Relaxed structures from a DFT study of MoCl5 adsorbed on Mo(110) precovered with 10.7 O per nm²

They can include metastable forms and reference structures, such as a clean host or a free molecule. Learned potentials proposed many of the starting structures, and made any amorphous part.

A slab (Cl5Mo65O12), relaxed in rev-vdW-DF2 with the first 32 atoms held:
82
Lattice="10.9074 0 0 -3.6358 10.2836 0 0 0 25" pbc="T T F"
Mo 0 0 6
Mo 2.727 0 6
Mo 5.454 0 6
Mo 8.181 0 6
Mo -0.909 2.571 6
Mo 1.818 2.571 6
Mo 4.545 2.571 6
Mo 7.272 2.571 6
Mo -1.818 5.142 6
Mo 0.909 5.142 6
Mo 3.636 5.142 6
Mo 6.363 5.142 6
Mo -2.727 7.713 6
Mo 0 7.713 6
Mo 2.727 7.713 6
Mo 5.454 7.713 6
Mo 0.909 1.285 8.226
Mo 3.636 1.285 8.226
Mo 6.363 1.285 8.226
Mo 9.089 1.285 8.226
Mo 0 3.856 8.226
Mo 2.727 3.856 8.226
Mo 5.454 3.856 8.226
Mo 8.181 3.856 8.226
Mo -0.909 6.427 8.226
Mo 1.818 6.427 8.226
Mo 4.545 6.427 8.226
Mo 7.272 6.427 8.226
Mo -1.818 8.998 8.226
Mo 0.909 8.998 8.226
Mo 3.636 8.998 8.226
Mo 6.363 8.998 8.226
Mo 5.5 0.01 10.438
Mo -0.898 2.56 10.442
Mo 7.286 2.565 10.446
Mo -1.806 5.117 10.416
Mo 6.358 5.133 10.447
Mo 1.822 2.572 10.454
Mo 4.559 2.574 10.455
Mo 0.907 5.16 10.499
Mo 3.633 5.15 10.454
Mo -2.716 7.69 10.481
Mo 0.044 7.683 10.478
Mo 2.777 7.691 10.542
Mo 5.464 7.703 10.486
Mo 4.604 10.24 10.494
Mo -3.593 10.263 10.463
Mo -0.876 10.257 10.464
Mo 7.2 6.377 12.534
Mo 2.705 3.791 12.632
Mo 1.196 9.122 12.632
Mo 1.034 1.236 12.682
Mo 6.493 1.238 12.68
Mo 3.733 1.259 12.701
Mo 9.205 1.253 12.666
Mo -0.018 3.752 12.69
Mo 5.449 3.763 12.676
Mo 8.14 3.792 12.709
Mo -1.073 6.235 12.687
Mo -1.576 8.944 12.657
Mo 4.558 6.304 12.784
Mo 6.599 8.988 12.845
Mo 3.96 8.918 12.857
Mo 1.511 6.56 13.026
O -0.102 7.827 13.671
O 2.942 5.497 13.758
O 2.381 0.305 13.861
O 5.087 0.394 13.904
O 7.821 0.362 13.882
O 10.507 0.405 13.899
O 6.751 2.849 13.887
O 1.321 2.873 13.872
O 4.03 2.892 13.856
O 9.474 2.857 13.875
O 0.244 5.341 13.934
O 2.419 8.109 13.896
Cl 8.325 5.507 14.583
Cl 5.228 5.187 15.049
Cl -2.868 8.565 14.992
Mo 5.992 7.393 15.059
Cl 4.389 8.683 15.943
Cl 6.736 6.859 17.231

A slab (Cl5Mo65O12, net moment 1 μB), relaxed in rev-vdW-DF2 with the first 32 atoms held:
82
Lattice="10.9074 0 0 -3.6358 10.2836 0 0 0 25" pbc="T T F"
Mo 0 0 6
Mo 2.727 0 6
Mo 5.454 0 6
Mo 8.181 0 6
Mo -0.909 2.571 6
Mo 1.818 2.571 6
Mo 4.545 2.571 6
Mo 7.272 2.571 6
Mo -1.818 5.142 6
Mo 0.909 5.142 6
Mo 3.636 5.142 6
Mo 6.363 5.142 6
Mo -2.727 7.713 6
Mo 0 7.713 6
Mo 2.727 7.713 6
Mo 5.454 7.713 6
Mo 0.909 1.285 8.226
Mo 3.636 1.285 8.226
Mo 6.363 1.285 8.226
Mo 9.089 1.285 8.226
Mo 0 3.856 8.226
Mo 2.727 3.856 8.226
Mo 5.454 3.856 8.226
Mo 8.181 3.856 8.226
Mo -0.909 6.427 8.226
Mo 1.818 6.427 8.226
Mo 4.545 6.427 8.226
Mo 7.272 6.427 8.226
Mo -1.818 8.998 8.226
Mo 0.909 8.998 8.226
Mo 3.636 8.998 8.226
Mo 6.363 8.998 8.226
Mo -2.719 7.742 10.424
Mo 5.436 7.718 10.449
Mo 8.154 0.013 10.473
Mo 10.887 0.021 10.464
Mo 1.797 2.577 10.46
Mo 4.538 2.573 10.495
Mo 7.213 2.605 10.474
Mo 9.956 2.605 10.478
Mo 3.644 5.139 10.494
Mo 0.886 5.162 10.465
Mo 6.321 5.161 10.457
Mo 9.053 5.182 10.487
Mo -0.003 7.719 10.451
Mo 2.725 7.711 10.452
Mo -0.915 10.282 10.451
Mo 1.806 10.267 10.471
Mo 2.623 3.838 12.636
Mo 4.601 6.479 12.637
Mo 6.372 9.157 12.615
Mo 3.501 1.249 12.693
Mo 6.258 1.325 12.703
Mo 0.813 1.367 12.715
Mo 8.962 1.44 12.714
Mo -0.231 3.89 12.703
Mo 7.928 4.002 12.718
Mo 1.767 6.398 12.677
Mo -0.984 6.504 12.702
Mo 7.245 6.689 12.65
Mo 0.932 9.007 12.705
Mo 3.667 8.97 12.718
Mo -1.813 9.066 12.709
Mo 5.186 3.728 13.108
O 6.263 5.301 13.728
O 5.062 10.034 13.829
O 2.24 2.247 13.869
O -0.526 2.283 13.911
O 7.61 2.365 13.888
O 1.307 4.74 13.855
O -1.545 4.862 13.857
O -2.315 7.445 13.902
O -0.406 9.925 13.904
O 2.351 9.947 13.851
O -3.173 9.996 13.864
O 4.895 2.029 13.996
Cl 0.614 7.29 14.783
Cl 4.075 7.465 14.827
Mo 2.464 5.547 15.338
Cl 4.367 4.199 15.609
Cl 1.109 4.074 16.489
Cl 2.716 6.606 17.379

A slab (Cl5Mo65O12, net moment 0.9 μB), relaxed in rev-vdW-DF2 with the first 32 atoms held:
82
Lattice="10.9074 0 0 -3.6358 10.2836 0 0 0 25" pbc="T T F"
Mo 0 0 6
Mo 2.727 0 6
Mo 5.454 0 6
Mo 8.181 0 6
Mo -0.909 2.571 6
Mo 1.818 2.571 6
Mo 4.545 2.571 6
Mo 7.272 2.571 6
Mo -1.818 5.142 6
Mo 0.909 5.142 6
Mo 3.636 5.142 6
Mo 6.363 5.142 6
Mo -2.727 7.713 6
Mo 0 7.713 6
Mo 2.727 7.713 6
Mo 5.454 7.713 6
Mo 0.909 1.285 8.226
Mo 3.636 1.285 8.226
Mo 6.363 1.285 8.226
Mo 9.089 1.285 8.226
Mo 0 3.856 8.226
Mo 2.727 3.856 8.226
Mo 5.454 3.856 8.226
Mo 8.181 3.856 8.226
Mo -0.909 6.427 8.226
Mo 1.818 6.427 8.226
Mo 4.545 6.427 8.226
Mo 7.272 6.427 8.226
Mo -1.818 8.998 8.226
Mo 0.909 8.998 8.226
Mo 3.636 8.998 8.226
Mo 6.363 8.998 8.226
Mo -2.719 7.742 10.423
Mo 5.436 7.717 10.449
Mo 8.154 0.013 10.473
Mo 10.887 0.021 10.464
Mo 1.797 2.577 10.46
Mo 4.538 2.573 10.496
Mo 7.213 2.604 10.473
Mo 9.956 2.605 10.478
Mo 3.645 5.138 10.495
Mo 0.887 5.161 10.464
Mo 6.321 5.16 10.458
Mo 9.053 5.183 10.486
Mo -0.003 7.719 10.451
Mo 2.726 7.711 10.452
Mo -0.915 10.282 10.451
Mo 1.805 10.267 10.471
Mo 2.625 3.84 12.639
Mo 4.601 6.477 12.637
Mo 6.374 9.157 12.614
Mo 3.501 1.25 12.693
Mo 6.257 1.327 12.703
Mo 0.813 1.367 12.715
Mo 8.961 1.439 12.714
Mo -0.233 3.889 12.7
Mo 7.922 3.998 12.715
Mo 1.767 6.401 12.678
Mo -0.983 6.504 12.7
Mo 7.247 6.688 12.652
Mo 0.933 9.007 12.705
Mo 3.667 8.969 12.718
Mo -1.811 9.066 12.709
Mo 5.185 3.728 13.118
O 6.261 5.305 13.73
O 5.063 10.033 13.828
O 2.239 2.246 13.87
O -0.527 2.283 13.91
O 7.611 2.362 13.889
O 1.304 4.741 13.851
O -1.548 4.861 13.851
O -2.313 7.444 13.901
O -0.404 9.925 13.904
O 2.353 9.947 13.851
O -3.172 9.996 13.863
O 4.893 2.026 13.999
Cl 0.62 7.288 14.79
Cl 4.071 7.466 14.825
Mo 2.467 5.545 15.334
Cl 4.375 4.2 15.61
Cl 1.108 4.075 16.484
Cl 2.739 6.59 17.382

A slab (Cl5Mo65O12), relaxed in rev-vdW-DF2 with the first 32 atoms held:
82
Lattice="10.9074 0 0 -3.6358 10.2836 0 0 0 25" pbc="T T F"
Mo 0 0 6
Mo 2.727 0 6
Mo 5.454 0 6
Mo 8.181 0 6
Mo -0.909 2.571 6
Mo 1.818 2.571 6
Mo 4.545 2.571 6
Mo 7.272 2.571 6
Mo -1.818 5.142 6
Mo 0.909 5.142 6
Mo 3.636 5.142 6
Mo 6.363 5.142 6
Mo -2.727 7.713 6
Mo 0 7.713 6
Mo 2.727 7.713 6
Mo 5.454 7.713 6
Mo 0.909 1.285 8.226
Mo 3.636 1.285 8.226
Mo 6.363 1.285 8.226
Mo 9.089 1.285 8.226
Mo 0 3.856 8.226
Mo 2.727 3.856 8.226
Mo 5.454 3.856 8.226
Mo 8.181 3.856 8.226
Mo -0.909 6.427 8.226
Mo 1.818 6.427 8.226
Mo 4.545 6.427 8.226
Mo 7.272 6.427 8.226
Mo -1.818 8.998 8.226
Mo 0.909 8.998 8.226
Mo 3.636 8.998 8.226
Mo 6.363 8.998 8.226
Mo -2.73 7.726 10.45
Mo -0.022 7.729 10.422
Mo -0.922 10.282 10.45
Mo 5.433 0.012 10.456
Mo 8.158 0.012 10.46
Mo 10.896 0.008 10.46
Mo 1.801 2.58 10.463
Mo 4.498 2.626 10.518
Mo 7.224 2.604 10.463
Mo 9.98 2.588 10.46
Mo 0.899 5.149 10.459
Mo 3.623 5.151 10.521
Mo 6.295 5.168 10.518
Mo 9.071 5.157 10.456
Mo 2.717 7.72 10.459
Mo 5.439 7.725 10.463
Mo 1.792 6.446 12.526
Mo 0.803 1.289 12.682
Mo 3.53 1.284 12.661
Mo 6.25 1.415 12.685
Mo 8.978 1.365 12.698
Mo -0.143 3.84 12.68
Mo 8.021 3.92 12.685
Mo -0.946 6.421 12.688
Mo 7.237 6.528 12.661
Mo -1.837 9.012 12.709
Mo 0.902 9.036 12.688
Mo 3.604 9.138 12.68
Mo 6.324 9.097 12.682
Mo 2.52 3.85 12.821
Mo 4.482 6.624 12.821
Mo 5.252 3.999 13.047
O -1.447 4.786 13.842
O 2.277 10.052 13.842
O 2.252 2.134 13.881
O -0.527 2.207 13.878
O 4.892 2.211 13.9
O 7.659 2.297 13.887
O 6.818 4.935 13.9
O -2.242 7.374 13.861
O 6.01 7.449 13.881
O -3.161 9.948 13.887
O -0.428 9.939 13.861
O 5.015 10.045 13.878
Cl 0.658 7.248 14.587
Cl 1.121 4.187 15.04
Mo 2.982 5.604 14.969
Cl 3.698 7.832 15.04
Cl 4.765 4.344 15.635
Cl 2.476 5.962 17.241

A slab (Cl5Mo65O12, net moment 1.7 μB), relaxed in rev-vdW-DF2 with the first 32 atoms held:
82
Lattice="10.9074 0 0 -3.6358 10.2836 0 0 0 25" pbc="T T F"
Mo 0 0 6
Mo 2.727 0 6
Mo 5.454 0 6
Mo 8.181 0 6
Mo -0.909 2.571 6
Mo 1.818 2.571 6
Mo 4.545 2.571 6
Mo 7.272 2.571 6
Mo -1.818 5.142 6
Mo 0.909 5.142 6
Mo 3.636 5.142 6
Mo 6.363 5.142 6
Mo -2.727 7.713 6
Mo 0 7.713 6
Mo 2.727 7.713 6
Mo 5.454 7.713 6
Mo 0.909 1.285 8.226
Mo 3.636 1.285 8.226
Mo 6.363 1.285 8.226
Mo 9.089 1.285 8.226
Mo 0 3.856 8.226
Mo 2.727 3.856 8.226
Mo 5.454 3.856 8.226
Mo 8.181 3.856 8.226
Mo -0.909 6.427 8.226
Mo 1.818 6.427 8.226
Mo 4.545 6.427 8.226
Mo 7.272 6.427 8.226
Mo -1.818 8.998 8.226
Mo 0.909 8.998 8.226
Mo 3.636 8.998 8.226
Mo 6.363 8.998 8.226
Mo 0.02 0.005 10.435
Mo 3.638 5.122 10.435
Mo 5.471 7.7 10.396
Mo 4.588 2.531 10.479
Mo -0.906 2.575 10.478
Mo 1.835 2.559 10.454
Mo 7.292 2.554 10.474
Mo -1.807 5.134 10.462
Mo 0.906 5.138 10.478
Mo 6.377 5.142 10.462
Mo -2.722 7.699 10.462
Mo 0.023 7.699 10.475
Mo 2.764 7.693 10.501
Mo 1.876 10.243 10.525
Mo -0.857 10.256 10.479
Mo 4.576 10.255 10.501
Mo 5.481 3.728 12.623
Mo 7.216 6.466 12.574
Mo -1.687 9.015 12.623
Mo 3.779 1.184 12.739
Mo 1.052 1.292 12.695
Mo 9.232 1.323 12.686
Mo 2.768 3.719 12.695
Mo 0.039 3.829 12.746
Mo 8.166 3.892 12.743
Mo 4.515 6.197 12.667
Mo 1.829 6.281 12.686
Mo -0.947 6.429 12.743
Mo 3.868 8.835 12.672
Mo 6.57 9.102 12.667
Mo 6.548 1.176 12.802
Mo 1.074 8.86 12.802
O 5.509 7.674 13.68
O 2.334 0.325 13.873
O 10.561 0.379 13.882
O 4.108 2.833 13.873
O 1.365 2.891 13.935
O 6.772 2.914 13.893
O 9.515 2.945 13.907
O 3.163 5.342 13.882
O 0.395 5.473 13.907
O 8.467 5.581 13.883
O -0.491 8.07 13.893
O 5.062 0.278 14.091
Cl 7.803 0.306 14.79
Cl 2.312 7.967 14.79
Mo 5.379 0.054 16.067
Cl 5.293 2.185 16.747
Cl -0.297 9.717 16.746
Cl 3.081 9.389 17.62

A slab (Mo64O12), relaxed in rev-vdW-DF2 with the first 32 atoms held:
76
Lattice="10.9074 0 0 -3.6358 10.2836 0 0 0 25" pbc="T T F"
Mo 0 0 6
Mo 2.727 0 6
Mo 5.454 0 6
Mo 8.181 0 6
Mo -0.909 2.571 6
Mo 1.818 2.571 6
Mo 4.545 2.571 6
Mo 7.272 2.571 6
Mo -1.818 5.142 6
Mo 0.909 5.142 6
Mo 3.636 5.142 6
Mo 6.363 5.142 6
Mo -2.727 7.713 6
Mo 0 7.713 6
Mo 2.727 7.713 6
Mo 5.454 7.713 6
Mo 0.909 1.285 8.226
Mo 3.636 1.285 8.226
Mo 6.363 1.285 8.226
Mo 9.089 1.285 8.226
Mo 0 3.856 8.226
Mo 2.727 3.856 8.226
Mo 5.454 3.856 8.226
Mo 8.181 3.856 8.226
Mo -0.909 6.427 8.226
Mo 1.818 6.427 8.226
Mo 4.545 6.427 8.226
Mo 7.272 6.427 8.226
Mo -1.818 8.998 8.226
Mo 0.909 8.998 8.226
Mo 3.636 8.998 8.226
Mo 6.363 8.998 8.226
Mo -0.015 7.731 10.446
Mo 2.702 7.733 10.403
Mo 2.716 0.006 10.469
Mo 8.157 0.005 10.485
Mo 10.895 0.015 10.48
Mo 1.798 2.588 10.482
Mo 4.528 2.573 10.469
Mo 7.231 2.592 10.491
Mo 9.962 2.597 10.492
Mo 0.898 5.172 10.467
Mo 3.625 5.168 10.462
Mo 6.336 5.165 10.465
Mo 9.059 5.177 10.493
Mo -2.73 7.723 10.455
Mo 5.446 7.709 10.454
Mo 1.799 10.279 10.486
Mo 2.597 3.849 12.648
Mo 1.758 6.42 12.642
Mo 4.44 6.486 12.574
Mo 6.391 9.091 12.639
Mo 0.836 1.335 12.744
Mo 3.562 1.312 12.721
Mo 6.287 1.365 12.717
Mo 9.004 1.398 12.739
Mo -0.159 3.88 12.721
Mo 5.236 3.874 12.746
Mo 8.01 3.91 12.737
Mo -0.998 6.455 12.655
Mo -1.76 9.044 12.735
Mo 0.969 8.998 12.681
Mo 3.683 9.026 12.669
Mo 7.184 6.626 12.781
O 1.303 4.859 13.836
O 5.865 5.498 13.796
O 5.072 9.967 13.85
O -0.482 2.265 13.939
O 2.264 2.278 13.894
O 4.958 2.299 13.923
O 7.676 2.327 13.929
O -1.497 4.859 13.861
O -2.278 7.399 13.899
O -0.337 9.916 13.906
O 2.366 9.929 13.856
O -3.142 9.957 13.884
